Relaxed structures: Ba2PN3

Films of Ba2PN3 with (110) faces were cut to different thicknesses. Each has the bulk's composition, and bare surfaces. Indices refer to the conventional cell of the ordered crystal (Cmcm). The in-plane lattice was held at the bulk's, and all atoms relaxed.

Ba2PN3 (Cmcm), relaxed in PBEsol (Quantum ESPRESSO):
{"group": "Cmcm", "cell": {"a": 12.053, "b": 6.153, "c": 5.496}, "sites": [["Ba", "8g", 0.1497, 0.266, 0.75], ["N", "4a", 0, 0, 0], ["N", "8g", 0.1181, 0.2975, 0.25], ["P", "4c", 0, 0.1688, 0.25]]}

The (110) surface of Ba2PN3 (Cmcm), 5.5 Å film, relaxed in r2SCAN (VASP):
12
Lattice="5.4981 0 0 0 6.8125 0 0 0 17.5503" pbc="T T F"
N 4.124 3.126 6.5
Ba 1.375 3.675 6.536
P 4.124 2.285 7.849
N 4.124 0.683 8.004
Ba 1.375 0.499 8.6
N 0 2.811 8.775
N 2.749 2.811 8.775
Ba 4.124 5.124 8.95
N 1.375 4.939 9.546
P 1.375 3.337 9.701
Ba 4.124 1.947 11.014
N 1.375 2.496 11.051

The (110) surface of Ba2PN3 (Cmcm), 5.5 Å film, relaxed in PBEsol (Quantum ESPRESSO):
12
Lattice="5.4957 0 0 0 6.7664 0 0 0 17.5503" pbc="T T F"
N 4.122 3.148 6.495
Ba 1.374 3.694 6.578
P 4.122 2.275 7.835
N 4.122 0.661 7.994
Ba 1.374 0.498 8.579
N 0 2.792 8.775
N 2.748 2.792 8.775
Ba 4.122 5.086 8.971
N 1.374 4.923 9.557
P 1.374 3.309 9.716
Ba 4.122 1.89 10.973
N 1.374 2.436 11.056

The (110) surface of Ba2PN3 (Cmcm), 10.9 Å film, relaxed in r2SCAN (VASP):
24
Lattice="5.4981 0 0 0 6.8125 0 0 0 23.0098" pbc="T T F"
Ba 1.375 3.118 6.094
N 4.124 2.262 6.228
P 4.124 2.122 7.812
Ba 1.375 0.245 8.274
N 0.027 3.024 8.392
N 2.722 3.024 8.392
N 4.124 0.657 8.531
P 1.375 3.125 9.455
Ba 4.124 5.072 9.723
N 1.375 4.59 10.134
N 1.375 1.842 10.463
Ba 4.124 1.916 10.982
Ba 1.375 6.517 12.027
N 4.124 6.591 12.546
N 4.124 3.843 12.876
Ba 1.375 3.361 13.287
P 4.124 5.308 13.555
N 1.375 0.964 14.479
N 2.776 5.409 14.618
N 5.471 5.409 14.618
Ba 4.124 1.375 14.736
P 1.375 6.311 15.198
N 1.375 6.171 16.782
Ba 4.124 5.315 16.916

The (110) surface of Ba2PN3 (Cmcm), 10.9 Å film, relaxed in PBEsol (Quantum ESPRESSO):
24
Lattice="5.4957 0 0 0 6.7664 0 0 0 23.0098" pbc="T T F"
Ba 1.374 3.086 6.118
N 4.122 2.251 6.224
P 4.122 2.095 7.814
Ba 1.374 0.238 8.31
N 0.027 2.997 8.405
N 2.721 2.997 8.405
N 4.122 0.621 8.539
P 1.374 3.113 9.471
Ba 4.122 5.032 9.734
N 1.374 4.596 10.137
N 1.374 1.832 10.498
Ba 4.122 1.896 10.967
Ba 1.374 6.48 12.043
N 4.122 6.544 12.512
N 4.122 3.78 12.873
Ba 1.374 3.344 13.276
P 4.122 5.263 13.539
N 1.374 0.988 14.471
N 2.775 5.379 14.605
N 5.469 5.379 14.605
Ba 4.122 1.372 14.699
P 1.374 6.281 15.195
N 1.374 6.125 16.786
Ba 4.122 5.29 16.891

The (110) surface of Ba2PN3 (Cmcm), 16.4 Å film, relaxed in r2SCAN (VASP):
36
Lattice="5.4981 0 0 0 6.8125 0 0 0 28.4693" pbc="T T F"
Ba 1.375 3.204 6.022
N 4.124 2.377 6.14
P 4.124 2.182 7.718
Ba 1.375 0.343 8.208
N 0.041 3.041 8.32
N 2.708 3.041 8.32
N 4.124 0.707 8.398
P 1.375 3.196 9.397
Ba 4.124 5.134 9.476
N 1.375 4.689 10.009
N 1.375 1.947 10.451
Ba 4.124 1.93 10.915
Ba 1.375 6.515 11.933
N 4.124 6.22 12.041
N 4.124 3.6 13.124
P 4.124 5.216 13.305
Ba 1.375 3.306 13.456
N 0 5.622 14.235
N 2.749 5.622 14.235
Ba 4.124 1.125 15.013
P 1.375 6.028 15.165
N 1.375 0.831 15.345
N 1.375 5.024 16.429
Ba 4.124 4.729 16.536
Ba 1.375 2.502 17.555
N 4.124 2.484 18.019
N 4.124 6.556 18.46
Ba 1.375 6.11 18.994
P 4.124 1.235 19.072
N 2.79 1.39 20.15
N 5.457 1.39 20.15
N 1.375 3.725 20.071
Ba 4.124 4.089 20.261
P 1.375 2.249 20.752
N 1.375 2.054 22.329
Ba 4.124 1.227 22.448

The (110) surface of Ba2PN3 (Cmcm), 16.4 Å film, relaxed in PBEsol (Quantum ESPRESSO):
36
Lattice="5.4957 0 0 0 6.7664 0 0 0 28.4693" pbc="T T F"
Ba 1.374 3.171 6.074
N 4.122 2.362 6.159
P 4.122 2.148 7.744
Ba 1.374 0.33 8.266
N 4.122 0.663 8.428
N 0.042 3.002 8.356
N 2.705 3.002 8.356
P 1.374 3.18 9.438
Ba 4.122 5.082 9.496
N 1.374 4.694 10.021
N 1.374 1.939 10.515
Ba 4.122 1.902 10.928
N 4.122 6.163 12.023
Ba 1.374 6.473 11.96
N 4.122 3.531 13.154
P 4.122 5.161 13.302
Ba 1.374 3.272 13.488
N 0 5.584 14.235
N 2.748 5.584 14.235
Ba 4.122 1.13 14.982
P 1.374 6.007 15.167
N 1.374 0.87 15.315
N 1.374 5.005 16.446
Ba 4.122 4.696 16.509
Ba 1.374 2.5 17.542
N 4.122 2.463 17.954
N 4.122 6.474 18.448
P 4.122 1.222 19.031
Ba 1.374 6.086 18.974
N 1.374 3.738 20.042
N 2.79 1.4 20.113
N 5.453 1.4 20.113
Ba 4.122 4.072 20.203
P 1.374 2.254 20.726
N 1.374 2.04 22.31
Ba 4.122 1.23 22.395
